Relaxed structures: Pnma MoGe2(101) on F-43m CdS(110)

2 cells of MoGe2(101) on 3 of CdS(110), with [010] along [1-1-2]; the film is strained by +4.0% and −4.7% in the plane and +0.2% along its normal. The learned potential PET-MAD placed the film on the substrate, for up to three pairs of terminations. DFT then relaxed up to 6 Å on each side of the interface, with the rest of the substrate held and the rest of the film rigid, and the same atoms of each slab alone.

The interface (33 Cd, 48 Ge, 24 Mo and 33 S atoms), relaxed in r2SCAN+rVV10:
138
Lattice="4.1451 5.862 0 -8.2902 5.862 0 0 0 50.4" pbc="T T F"
S -2.065 1.59 6.733
S -6.21 7.452 6.733
S -2.065 7.452 6.733
Cd 0.007 0.443 7.382
Cd -4.138 6.305 7.382
Cd 0.007 6.305 7.382
Cd -2.067 2.965 8.83
Cd 2.078 2.965 8.83
Cd -2.067 8.827 8.83
S -4.14 4.418 8.999
S 0.005 4.418 8.999
S -4.14 10.28 8.999
S -2.069 1.511 10.971
S -6.214 7.373 10.971
S -2.069 7.373 10.971
Cd 0.003 0.048 11.065
Cd -4.142 5.91 11.065
Cd 0.003 5.91 11.065
Cd -2.072 2.931 13.075
Cd 2.072 2.931 13.075
S -4.145 4.396 13.075
S 0 4.397 13.075
Cd -2.072 8.793 13.075
S -4.145 10.258 13.075
Cd 0 0 15.148
S -2.073 1.466 15.148
Cd -4.145 5.862 15.148
Cd 0 5.862 15.148
S -6.218 7.327 15.148
S -2.073 7.328 15.148
Cd -2.072 2.931 17.22
Cd 2.072 2.931 17.22
S -4.145 4.396 17.22
S 0 4.397 17.22
Cd -2.072 8.793 17.22
S -4.145 10.258 17.22
Cd 0 0 19.293
S -2.073 1.466 19.293
Cd -4.145 5.862 19.293
Cd 0 5.862 19.293
S -6.218 7.327 19.293
S -2.073 7.328 19.293
Cd -2.072 2.931 21.365
Cd 2.072 2.931 21.365
S -4.145 4.396 21.365
S 0 4.397 21.365
Cd -2.072 8.793 21.365
S -4.145 10.258 21.365
Cd -4.114 5.995 23.321
Cd -0.002 5.869 23.432
S -6.226 7.346 23.439
S 2.123 7.25 23.397
S -2.036 7.391 23.479
Cd -4.096 11.664 23.467
S -3.976 4.25 25.124
Cd -1.958 2.77 25.492
S 0.046 4.353 25.481
Cd -2.097 8.995 25.463
Cd -6.144 8.774 25.562
S -4.197 10.34 25.622
S -6.063 6.843 27.203
Cd -3.583 5.218 27.349
Cd 0.228 5.685 27.574
S -1.378 7.858 27.625
S -1.996 1.586 27.755
Cd -0.018 0.026 27.902
Mo -5.232 3.808 29.311
Mo -2.984 7.084 29.331
Ge -5.486 6.474 29.433
Ge -3.668 9.5 29.395
Ge -2.963 2.438 29.929
Ge -0.789 5.31 29.929
Ge 0.474 2.264 30.531
Ge 2.49 5.144 30.489
Ge -3.247 4.891 30.761
Ge -1.177 7.722 30.95
Mo -7.372 5.591 31.027
Mo -5.318 8.519 31.065
Mo -1.371 3.515 31.836
Ge -5.438 4.216 31.929
Mo 0.737 6.461 31.9
Ge -3.405 7.135 31.958
Ge -0.906 0.997 32.29
Ge 1.148 3.951 32.327
Ge -5.826 6.672 32.989
Ge -3.752 9.616 32.989
Mo -3.645 5.138 33.579
Mo -1.582 8.071 33.591
Ge -3.086 2.548 33.673
Ge -1.021 5.473 33.679
Ge -0.261 2.737 34.312
Ge 1.814 5.677 34.324
Mo -7.982 6.002 34.387
Mo -5.913 8.938 34.393
Ge -5.804 4.472 35.001
Ge -3.731 7.403 35.001
Ge -2.429 4.27 35.671
Ge -0.356 7.201 35.671
Ge -6.179 6.923 36.024
Ge -4.107 9.854 36.024
Mo -1.984 1.758 36.119
Mo 0.088 4.689 36.119
Mo -4.282 5.588 36.965
Mo -2.209 8.52 36.965
Ge -0.088 0.423 37.058
Ge 1.985 3.354 37.058
Ge -3.837 3.079 37.414
Ge -1.765 6.01 37.414
Ge -0.464 2.873 38.081
Ge 1.608 5.804 38.081
Mo -6.542 7.182 38.676
Mo -4.47 10.113 38.676
Ge -5.994 4.597 38.779
Ge -3.921 7.528 38.779
Ge -3.148 4.781 39.397
Ge -1.075 7.712 39.397
Mo -2.587 2.183 39.466
Mo -0.514 5.114 39.466
Ge -0.377 0.621 40.136
Ge 1.696 3.552 40.136
Ge -5.306 6.306 40.801
Ge -3.233 9.237 40.801
Ge -0.749 3.082 41.082
Ge 1.323 6.014 41.082
Mo -4.845 3.78 41.184
Mo -2.773 6.711 41.184
Mo 1.169 1.726 42.059
Ge -2.955 2.446 42.124
Mo 3.242 4.657 42.059
Ge -0.883 5.377 42.124
Ge -6.65 5.06 42.606
Ge -4.577 7.991 42.606
Ge -3.159 4.789 43.118
Ge -1.087 7.72 43.118
Mo -1.078 3.318 43.631
Mo 0.994 6.249 43.631
Ge -0.685 0.838 43.71
Ge 1.387 3.769 43.71

The strained slab of Pnma MoGe2(101) alone (48 Ge and 24 Mo atoms), relaxed in r2SCAN+rVV10:
72
Lattice="4.1451 5.862 0 -8.2902 5.862 0 0 0 28" pbc="T T F"
Mo -5.032 3.914 6.84
Mo -2.957 6.849 6.84
Ge -5.414 6.386 7.026
Ge -3.346 9.319 7.023
Ge -2.908 2.415 7.373
Ge -0.835 5.346 7.373
Ge 0.531 2.18 7.891
Ge 2.604 5.111 7.891
Ge -3.159 4.791 8.376
Ge -1.086 7.721 8.377
Mo -7.316 5.532 8.535
Mo -5.244 8.463 8.535
Mo -1.288 3.467 9.334
Mo 0.785 6.397 9.335
Ge -5.395 4.174 9.41
Ge -3.322 7.105 9.41
Ge -0.843 0.954 9.723
Ge 1.23 3.884 9.723
Ge -5.759 6.629 10.46
Ge -3.686 9.56 10.46
Ge -3.022 2.494 11.129
Mo -3.584 5.093 11.056
Ge -0.949 5.425 11.129
Mo -1.512 8.024 11.057
Ge -0.198 2.695 11.763
Ge 1.875 5.625 11.763
Mo -7.927 5.962 11.849
Mo -5.854 8.893 11.849
Ge -5.741 4.426 12.459
Ge -3.669 7.357 12.459
Ge -2.366 4.224 13.13
Ge -0.293 7.155 13.13
Ge -6.117 6.878 13.483
Ge -4.044 9.809 13.483
Mo -1.921 1.712 13.578
Mo 0.151 4.643 13.578
Mo -4.219 5.543 14.423
Mo -2.147 8.474 14.423
Ge -0.025 0.377 14.517
Ge 2.047 3.308 14.517
Ge -3.775 3.033 14.873
Ge -1.702 5.964 14.873
Ge -0.402 2.827 15.54
Ge 1.671 5.758 15.54
Mo -6.48 7.136 16.135
Mo -4.407 10.067 16.135
Ge -5.931 4.551 16.238
Ge -3.858 7.482 16.238
Mo -2.524 2.138 16.925
Ge -3.085 4.735 16.855
Mo -0.452 5.069 16.925
Ge -1.013 7.666 16.855
Ge -0.314 0.575 17.595
Ge 1.758 3.506 17.595
Ge -5.244 6.26 18.259
Ge -3.171 9.191 18.259
Ge -0.687 3.037 18.541
Ge 1.386 5.968 18.541
Mo -4.782 3.734 18.643
Mo -2.71 6.665 18.643
Mo -7.058 7.542 19.518
Mo -4.986 10.473 19.518
Ge -2.893 2.4 19.583
Ge -0.82 5.331 19.583
Ge -6.587 5.014 20.064
Ge -4.515 7.945 20.064
Ge -3.096 4.744 20.576
Ge -1.024 7.675 20.576
Mo -1.016 3.272 21.09
Mo 1.057 6.203 21.09
Ge -0.623 0.793 21.169
Ge 1.45 3.724 21.169

The interface (33 Cd, 48 Ge, 24 Mo and 33 S atoms), relaxed in r2SCAN+rVV10:
138
Lattice="4.1451 5.862 0 -8.2902 5.862 0 0 0 50.4" pbc="T T F"
S -2.065 1.59 6.764
S -6.21 7.452 6.764
S -2.065 7.452 6.764
Cd 0.007 0.443 7.413
Cd -4.138 6.305 7.413
Cd 0.007 6.305 7.413
Cd -2.067 2.965 8.861
Cd 2.078 2.965 8.861
Cd -2.067 8.827 8.861
S -4.14 4.418 9.03
S 0.005 4.418 9.03
S -4.14 10.28 9.03
S -2.069 1.511 11.002
S -6.214 7.373 11.002
S -2.069 7.373 11.002
Cd 0.003 0.048 11.096
Cd -4.142 5.91 11.096
Cd 0.003 5.91 11.096
Cd -2.072 2.931 13.106
Cd 2.072 2.931 13.106
S -4.145 4.396 13.106
S 0 4.397 13.106
Cd -2.072 8.793 13.106
S -4.145 10.258 13.106
Cd 0 0 15.179
S -2.073 1.466 15.179
Cd -4.145 5.862 15.179
Cd 0 5.862 15.179
S -6.218 7.327 15.179
S -2.073 7.328 15.179
Cd -2.072 2.931 17.251
Cd 2.072 2.931 17.251
S -4.145 4.396 17.251
S 0 4.397 17.251
Cd -2.072 8.793 17.251
S -4.145 10.258 17.251
Cd 0 0 19.324
S -2.073 1.466 19.324
Cd -4.145 5.862 19.324
Cd 0 5.862 19.324
S -6.218 7.327 19.324
S -2.073 7.328 19.324
Cd -2.072 2.931 21.396
Cd 2.072 2.931 21.396
S -4.145 4.396 21.396
S 0 4.397 21.396
Cd -2.072 8.793 21.396
S -4.145 10.258 21.396
Cd -4.101 6.028 23.32
S 1.983 7.265 23.416
Cd -0.067 5.785 23.522
Cd 4.071 5.864 23.461
S -6.275 7.307 23.464
S -2.016 7.428 23.542
S -4.045 4.585 25.366
Cd -2.285 2.772 25.547
S -0.153 4.166 25.479
Cd -2.027 9.062 25.506
S -4.258 10.195 25.478
Cd 1.981 2.815 25.594
S 1.753 6.945 27.4
Cd -0.313 5.393 27.649
Cd -3.658 5.721 27.554
Cd 3.582 5.271 27.787
S -6.106 7.391 27.849
S -1.212 8.408 27.832
Ge -6.23 5.282 29.245
Ge -4.147 8.258 29.211
Mo -1.991 6.863 29.54
Mo -4.214 3.75 29.642
Ge -1.641 4.133 29.718
Ge 0.673 7.145 29.72
Ge 1.4 4.308 30.185
Ge -0.605 1.358 30.456
Mo -6.347 7.609 30.48
Mo -4.276 10.531 30.462
Ge -4.149 6.055 30.987
Ge -2.108 8.984 31.112
Ge -0.813 5.864 31.597
Ge -2.897 2.966 31.701
Mo -0.359 3.371 32.088
Ge -6.604 5.619 32.104
Mo 1.719 6.291 32.069
Ge -4.563 8.507 32.092
Mo -4.718 4.255 33.006
Mo -2.651 7.167 32.982
Ge -6.769 7.907 33.096
Ge -4.686 10.819 33.08
Ge -2.193 4.681 33.44
Ge -0.148 7.584 33.436
Ge -0.906 1.548 34.11
Ge 1.171 4.483 34.095
Mo -7.007 5.873 34.719
Mo -4.934 8.804 34.719
Ge -4.386 6.205 34.8
Ge -2.314 9.136 34.8
Ge -3.626 3.482 35.442
Ge -1.553 6.413 35.442
Mo -1.005 3.814 35.521
Mo 1.068 6.745 35.521
Ge 1.183 2.282 36.13
Ge 3.256 5.213 36.13
Ge -5.804 5.011 36.801
Ge -3.732 7.942 36.801
Ge -1.265 1.803 37.154
Ge 0.808 4.734 37.154
Mo -3.287 5.431 37.249
Mo -1.215 8.362 37.249
Mo -7.657 6.33 38.094
Mo -5.585 9.261 38.094
Ge -1.391 4.095 38.188
Ge 0.681 7.026 38.188
Ge -5.128 6.736 38.558
Ge -3.055 9.667 38.558
Ge -3.814 3.605 39.214
Ge -1.741 6.536 39.214
Mo -1.616 2.054 39.788
Mo 0.456 4.985 39.788
Ge 1.014 2.394 39.899
Ge 3.087 5.325 39.899
Ge -6.495 5.505 40.55
Mo -3.871 5.844 40.62
Ge -4.423 8.436 40.55
Mo -1.798 8.775 40.62
Ge -1.67 4.289 41.268
Ge 0.402 7.22 41.268
Ge -0.342 1.157 41.875
Ge 1.731 4.088 41.875
Mo -6.148 7.46 42.243
Mo -4.076 10.391 42.243
Ge -4.182 3.861 42.399
Ge -2.109 6.793 42.399
Mo -2.131 2.421 43.03
Mo -0.059 5.352 43.03
Ge -4.38 6.197 43.396
Ge -2.307 9.128 43.396
Ge 0.333 2.879 43.678
Ge 2.406 5.81 43.678

The strained slab of Pnma MoGe2(101) alone (48 Ge and 24 Mo atoms), relaxed in r2SCAN+rVV10:
72
Lattice="4.1451 5.862 0 -8.2902 5.862 0 0 0 28" pbc="T T F"
Ge -6.176 5.247 6.746
Ge -4.104 8.178 6.746
Mo -4.106 3.784 7.239
Mo -2.033 6.715 7.239
Ge -1.559 4.182 7.358
Ge 0.514 7.113 7.358
Ge -0.702 1.376 7.983
Ge 1.371 4.307 7.983
Mo -6.397 7.602 7.974
Mo -4.324 10.533 7.974
Ge -4.188 6.04 8.505
Ge -2.115 8.971 8.505
Ge -2.907 2.936 9.255
Ge -0.835 5.867 9.255
Ge -6.642 5.578 9.591
Ge -4.57 8.509 9.591
Mo -0.384 3.349 9.704
Mo 1.689 6.28 9.704
Mo -4.753 4.24 10.529
Mo -2.681 7.171 10.529
Ge -6.764 7.864 10.619
Ge -4.691 10.794 10.619
Ge -2.244 4.666 11.014
Ge -0.172 7.597 11.014
Ge -0.904 1.518 11.675
Ge 1.169 4.449 11.675
Mo -7.018 5.848 12.265
Ge -4.397 6.181 12.345
Mo -4.946 8.779 12.265
Ge -2.325 9.112 12.345
Ge -3.637 3.458 12.988
Ge -1.564 6.389 12.988
Mo -1.016 3.789 13.067
Mo 1.057 6.72 13.067
Ge 1.172 2.257 13.676
Ge 3.245 5.189 13.676
Ge -5.815 4.986 14.347
Ge -3.743 7.917 14.347
Ge -1.276 1.778 14.7
Ge 0.797 4.709 14.7
Mo -3.298 5.406 14.795
Mo -1.226 8.337 14.795
Mo -7.669 6.305 15.64
Mo -5.596 9.236 15.64
Ge -1.402 4.07 15.733
Ge 0.67 7.001 15.733
Ge -5.139 6.712 16.104
Ge -3.066 9.643 16.104
Ge -3.825 3.58 16.76
Ge -1.752 6.511 16.76
Mo -1.628 2.03 17.333
Mo 0.445 4.96 17.333
Ge 1.003 2.369 17.445
Ge 3.075 5.3 17.445
Ge -6.506 5.48 18.096
Ge -4.434 8.411 18.096
Mo -3.882 5.819 18.166
Mo -1.809 8.75 18.166
Ge -1.682 4.264 18.814
Ge 0.391 7.195 18.814
Ge -0.353 1.132 19.421
Ge 1.72 4.063 19.421
Mo -6.16 7.435 19.789
Mo -4.087 10.366 19.789
Ge -4.193 3.837 19.945
Ge -2.121 6.768 19.945
Mo -2.143 2.396 20.576
Mo -0.07 5.327 20.576
Ge -4.391 6.172 20.941
Ge -2.318 9.103 20.941
Ge 0.322 2.854 21.224
Ge 2.394 5.786 21.224

The interface (33 Cd, 48 Ge, 24 Mo and 33 S atoms), relaxed in r2SCAN+rVV10:
138
Lattice="4.1451 5.862 0 -8.2902 5.862 0 0 0 50.4" pbc="T T F"
S -2.065 1.59 6.668
S -6.21 7.452 6.668
S -2.065 7.452 6.668
Cd 0.007 0.443 7.317
Cd -4.138 6.305 7.317
Cd 0.007 6.305 7.317
Cd -2.067 2.965 8.765
Cd 2.078 2.965 8.765
Cd -2.067 8.827 8.765
S -4.14 4.418 8.934
S 0.005 4.418 8.934
S -4.14 10.28 8.934
S -2.069 1.511 10.905
S -6.214 7.373 10.905
S -2.069 7.373 10.905
Cd 0.003 0.048 10.999
Cd -4.142 5.91 10.999
Cd 0.003 5.91 10.999
Cd -2.072 2.931 13.01
Cd 2.072 2.931 13.01
S -4.145 4.396 13.01
S 0 4.397 13.01
Cd -2.072 8.793 13.01
S -4.145 10.258 13.01
Cd 0 0 15.082
S -2.073 1.466 15.082
Cd -4.145 5.862 15.082
Cd 0 5.862 15.082
S -6.218 7.327 15.082
S -2.073 7.328 15.082
Cd -2.072 2.931 17.155
Cd 2.072 2.931 17.155
S -4.145 4.396 17.155
S 0 4.397 17.155
Cd -2.072 8.793 17.155
S -4.145 10.258 17.155
Cd 0 0 19.227
S -2.073 1.466 19.227
Cd -4.145 5.862 19.227
Cd 0 5.862 19.227
S -6.218 7.327 19.227
S -2.073 7.328 19.227
Cd -2.072 2.931 21.3
Cd 2.072 2.931 21.3
S -4.145 4.396 21.3
S 0 4.397 21.3
Cd -2.072 8.793 21.3
S -4.145 10.258 21.3
Cd -0.007 0.073 23.32
S -2.023 7.231 23.274
Cd -4.15 5.865 23.36
Cd 0.102 5.855 23.371
S -6.205 7.335 23.366
S -2.044 1.559 23.485
Cd -2.014 8.786 25.228
S -4.131 10.152 25.234
S -4.124 4.372 25.394
S 0.097 4.47 25.499
Cd -6.209 8.739 25.496
Cd -1.979 3.038 25.596
S -2.252 7.284 27.29
S -6.357 7.156 27.439
Cd -4.283 5.717 27.568
Cd -0.13 5.87 27.62
Cd -3.682 10.755 27.615
S -2.474 2.126 28.022
Ge -0.859 1.175 29.281
Ge 1.094 4.295 29.279
Ge -1.511 7.607 29.53
Ge -4.589 4.112 29.657
Mo -6.682 7.766 29.802
Mo -4.849 10.495 30.035
Ge -2.792 9.336 30.639
Mo -2.922 2.617 30.654
Mo -0.785 5.615 30.72
Ge -4.775 6.394 30.726
Ge -0.383 3.074 30.998
Ge 1.684 6.027 31.098
Ge -7.299 5.881 31.709
Ge -5.217 8.738 31.877
Mo -5.113 4.336 32.33
Mo -3.015 7.266 32.338
Ge -2.485 4.625 32.376
Ge -0.395 7.571 32.464
Ge -1.764 1.92 33.053
Ge 0.32 4.835 33.082
Mo 0.87 2.25 33.165
Mo 2.957 5.187 33.174
Ge -5.211 6.569 33.754
Ge -3.13 9.51 33.751
Ge -3.909 3.454 34.429
Ge -1.845 6.37 34.42
Ge -7.657 6.093 34.793
Ge -5.585 9.024 34.793
Mo -1.39 3.859 34.888
Mo 0.683 6.79 34.888
Mo -5.76 4.758 35.733
Mo -3.687 7.689 35.733
Ge 0.507 2.524 35.827
Ge 2.579 5.455 35.827
Ge -3.243 5.18 36.183
Ge -1.17 8.111 36.183
Ge -1.942 2.043 36.85
Ge 0.13 4.974 36.85
Mo 0.248 0.513 37.461
Mo 2.321 3.444 37.461
Ge -5.421 6.708 37.541
Ge -3.349 9.639 37.541
Ge -4.661 3.985 38.184
Ge -2.588 6.916 38.184
Mo -2.04 4.317 38.263
Mo 0.033 7.248 38.263
Ge 0.153 2.772 38.858
Ge 2.226 5.703 38.858
Ge -6.802 5.492 39.514
Ge -4.729 8.423 39.514
Ge -2.274 2.285 39.879
Ge -0.201 5.216 39.879
Mo -4.286 5.909 39.971
Mo -2.213 8.84 39.971
Mo -0.356 0.934 40.796
Mo 1.717 3.865 40.796
Ge -2.388 4.565 40.897
Ge -0.316 7.496 40.897
Ge -6.117 7.207 41.28
Ge -4.044 10.138 41.28
Ge -4.819 4.09 41.946
Ge -2.747 7.021 41.946
Ge -0.08 2.933 42.439
Ge 1.992 5.864 42.439
Mo -2.611 2.525 42.504
Mo -0.538 5.456 42.504
Ge -7.399 5.916 43.175
Mo -4.872 6.326 43.245
Ge -5.327 8.847 43.175
Mo -2.8 9.257 43.245
Ge -2.83 4.889 43.749
Ge -0.757 7.82 43.749

The strained slab of Pnma MoGe2(101) alone (48 Ge and 24 Mo atoms), relaxed in r2SCAN+rVV10:
72
Lattice="4.1451 5.862 0 -8.2902 5.862 0 0 0 28" pbc="T T F"
Ge -0.976 1.427 6.726
Ge 1.097 4.358 6.726
Ge -2.985 5.046 7.187
Ge -0.913 7.978 7.187
Mo -6.757 7.714 7.38
Mo -4.684 10.645 7.38
Ge -4.804 6.333 8.035
Ge -2.731 9.264 8.035
Mo -2.794 2.713 8.237
Mo -0.722 5.644 8.237
Ge -0.235 3.102 8.546
Ge 1.837 6.033 8.546
Ge -7.188 5.82 9.191
Ge -5.115 8.751 9.191
Mo -5.024 4.291 9.801
Mo -2.951 7.222 9.801
Ge -2.402 4.635 9.971
Ge -0.329 7.566 9.971
Ge -1.63 1.89 10.547
Ge 0.443 4.821 10.547
Mo 0.992 2.234 10.655
Mo 3.064 5.165 10.655
Ge -5.109 6.549 11.202
Ge -3.036 9.48 11.202
Ge -3.814 3.437 11.912
Ge -1.742 6.368 11.912
Ge -7.549 6.074 12.275
Ge -5.476 9.005 12.275
Mo -1.281 3.839 12.37
Mo 0.791 6.77 12.37
Mo -5.652 4.739 13.215
Mo -3.579 7.67 13.215
Ge 0.615 2.504 13.309
Ge 2.688 5.435 13.309
Ge -3.134 5.16 13.665
Ge -1.062 8.091 13.665
Ge -1.834 2.023 14.332
Ge 0.239 4.954 14.332
Mo -7.934 6.356 14.942
Mo -5.861 9.287 14.942
Ge -5.313 6.688 15.023
Ge -3.241 9.619 15.023
Ge -4.552 3.965 15.665
Mo -1.931 4.297 15.745
Ge -2.48 6.896 15.665
Mo 0.141 7.228 15.745
Ge 0.262 2.752 16.34
Ge 2.334 5.683 16.34
Ge -6.694 5.472 16.996
Ge -4.621 8.403 16.996
Ge -2.165 2.265 17.361
Ge -0.093 5.196 17.361
Mo -4.177 5.889 17.452
Mo -2.105 8.821 17.452
Mo -0.247 0.914 18.278
Mo 1.825 3.845 18.278
Ge -2.28 4.545 18.379
Ge -0.207 7.476 18.379
Ge -6.008 7.188 18.762
Ge -3.936 10.119 18.762
Ge -4.711 4.071 19.428
Ge -2.638 7.002 19.428
Ge 0.028 2.913 19.92
Ge 2.1 5.844 19.92
Mo -2.502 2.505 19.986
Mo -0.43 5.436 19.986
Ge -7.291 5.896 20.657
Mo -4.764 6.306 20.726
Ge -5.218 8.827 20.657
Mo -2.691 9.237 20.726
Ge -2.721 4.869 21.23
Ge -0.649 7.8 21.23
